Relaxed crystal structures

C2N2Se2 (P212121), relaxed in r2SCAN+rVV10:
{"group": "P2_12_12_1", "cell": {"a": 4.865, "b": 6.365, "c": 15.657}, "sites": [["C", "4a", 0.1181, 0.211, 0.2771], ["C", "4a", 0.1416, 0.038, 0.9809], ["N", "4a", 0.0458, 0.6434, 0.2692], ["N", "4a", 0.2182, 0.9231, 0.5387], ["Se", "4a", 0.0852, 0.4814, 0.6097], ["Se", "4a", 0.135, 0.6623, 0.8499]]}

AlSi2C2N (Cmc21), relaxed in r2SCAN+rVV10:
{"group": "Cmc2_1", "cell": {"a": 3.079, "b": 16.008, "c": 5.037}, "sites": [["Si", "4a", 0, 0.1103, 0], ["Si", "4a", 0, 0.4452, -0.0062], ["Al", "4a", 0, 0.7774, 0.0104], ["C", "4a", 0, 0.1082, 0.3697], ["C", "4a", 0, 0.4425, 0.3707], ["N", "4a", 0, 0.7823, 0.3926]]}

C3HBN (P-3m1), relaxed in r2SCAN+rVV10:
{"group": "P-3m1", "cell": {"a": 2.509, "c": 15.335}, "sites": [["C", "2d", "1/3", "2/3", 0.0167], ["C", "2d", "1/3", "2/3", 0.1176], ["C", "2c", 0, 0, 0.1494], ["H", "2c", 0, 0, 0.2214], ["B", "2d", "1/3", "2/3", 0.3934], ["N", "2d", "1/3", "2/3", 0.6066]]}

C5HB2N2 (R-3m), relaxed in r2SCAN+rVV10:
{"group": "R-3m", "cell": {"a": 2.508, "c": 77.9}, "sites": [["C", "6c", 0, 0, 0.67], ["C", "6c", 0, 0, 0.6897], ["C", "6c", 0, 0, 0.0297], ["C", "6c", 0, 0, 0.0495], ["C", "6c", 0, 0, 0.3891], ["H", "6c", 0, 0, 0.4033], ["B", "6c", 0, 0, 0.1038], ["N", "6c", 0, 0, 0.7705], ["N", "6c", 0, 0, 0.1457], ["B", "6c", 0, 0, 0.8124]]}

C3HBN (P-3m1), relaxed in r2SCAN+rVV10:
{"group": "P-3m1", "cell": {"a": 2.484, "c": 17.755}, "sites": [["C", "2d", "1/3", "2/3", 0.0131], ["H", "2d", "1/3", "2/3", 0.0753], ["C", "2c", 0, 0, 0.2239], ["C", "2d", "1/3", "2/3", 0.7761], ["N", "2d", "1/3", "2/3", 0.408], ["B", "2d", "1/3", "2/3", 0.5919]]}

C3HBN (P-3m1), relaxed in r2SCAN+rVV10:
{"group": "P-3m1", "cell": {"a": 2.496, "c": 16.503}, "sites": [["C", "2c", 0, 0, 0.047], ["C", "2d", "1/3", "2/3", 0.0767], ["H", "2d", "1/3", "2/3", 0.1435], ["N", "2c", 0, 0, 0.302], ["B", "2d", "1/3", "2/3", 0.6979], ["C", "2d", "1/3", "2/3", 0.5]]}
